Relaxed structures: In0.8125Ga0.1875As/In0.6875Ga0.3125As on InP(001)

Each layer is strained to the substrate's lattice, and an alloy is one quasirandom cell.

A superlattice of the two layers (As48Ga11In37), relaxed in r2SCAN:
96
Lattice="8.3226 0 0 0 8.3226 0 0 0 36.4682" pbc="T T T"
Ga 4.178 4.178 0.809
In 8.301 4.176 0.757
In 4.178 8.305 0.828
In 8.295 8.301 0.871
As 2.165 4.16 2.206
As 6.155 4.251 2.296
As 2.096 0.003 2.367
As 6.212 8.216 2.456
In 2.124 2.132 3.847
In 6.208 2.119 3.841
In 2.11 6.192 3.845
Ga 6.197 6.187 3.844
As 0.004 2.084 5.346
As 8.219 6.219 5.254
As 4.25 6.138 5.371
As 4.167 2.179 5.462
Ga 4.183 4.178 6.869
In 8.309 4.177 6.872
In 4.177 8.3 6.877
In 8.304 8.292 6.873
As 2.185 4.176 8.305
As 6.144 4.162 8.333
As 2.088 8.316 8.437
As 6.233 0 8.465
In 2.126 2.132 9.959
In 6.206 2.13 9.965
In 2.125 6.198 9.954
In 6.203 6.195 9.96
As 8.317 2.12 11.487
As 0.002 6.202 11.458
As 4.177 2.194 11.609
As 4.163 6.137 11.583
In 4.181 8.312 13.031
In 8.296 8.306 12.989
Ga 4.179 4.184 13.069
In 8.302 4.179 13.093
As 2.066 0.004 14.521
As 2.194 4.167 14.506
As 6.126 4.258 14.596
As 6.248 8.229 14.614
In 2.125 2.078 16.073
In 6.205 2.076 16.074
In 2.114 6.253 16.077
Ga 6.197 6.255 16.073
As 8.219 6.237 17.481
As 0.006 2.088 17.572
As 4.255 6.347 17.601
As 4.164 1.979 17.691
In 4.179 4.184 19.095
In 8.305 4.185 19.088
Ga 4.182 8.307 19.107
In 8.307 8.301 19.105
As 6.135 0.01 20.596
As 2.08 4.182 20.625
As 2.192 8.3 20.566
As 6.244 4.149 20.655
In 2.124 2.077 22.163
In 6.203 2.075 22.215
In 2.126 6.246 22.2
In 6.204 6.246 22.167
As 0.015 2.07 23.713
As 8.308 6.254 23.684
As 4.15 2.184 23.835
As 4.185 6.142 23.808
Ga 4.177 4.181 25.288
In 8.302 4.179 25.267
In 4.179 8.31 25.263
In 8.299 8.307 25.266
As 2.18 4.259 26.72
As 6.138 4.159 26.802
As 2.08 8.226 26.779
As 6.236 0.004 26.861
In 2.11 2.087 28.193
Ga 6.198 2.08 28.199
Ga 2.119 6.241 28.185
Ga 6.21 6.244 28.191
As 0.006 6.227 29.494
As 8.219 2.093 29.578
As 4.162 6.326 29.609
As 4.252 1.992 29.691
In 4.178 4.179 31.125
In 8.305 4.182 31.114
Ga 4.181 8.303 31.103
In 8.309 8.3 31.108
As 2.194 0.01 32.564
As 6.133 8.298 32.591
As 2.077 4.145 32.655
As 6.246 4.176 32.684
In 2.123 2.061 34.221
In 6.205 2.059 34.185
In 2.123 6.256 34.17
In 6.204 6.257 34.218
As 8.305 2.033 35.728
As 0.012 6.285 35.698
As 4.187 2.167 35.845
As 4.151 6.152 35.817
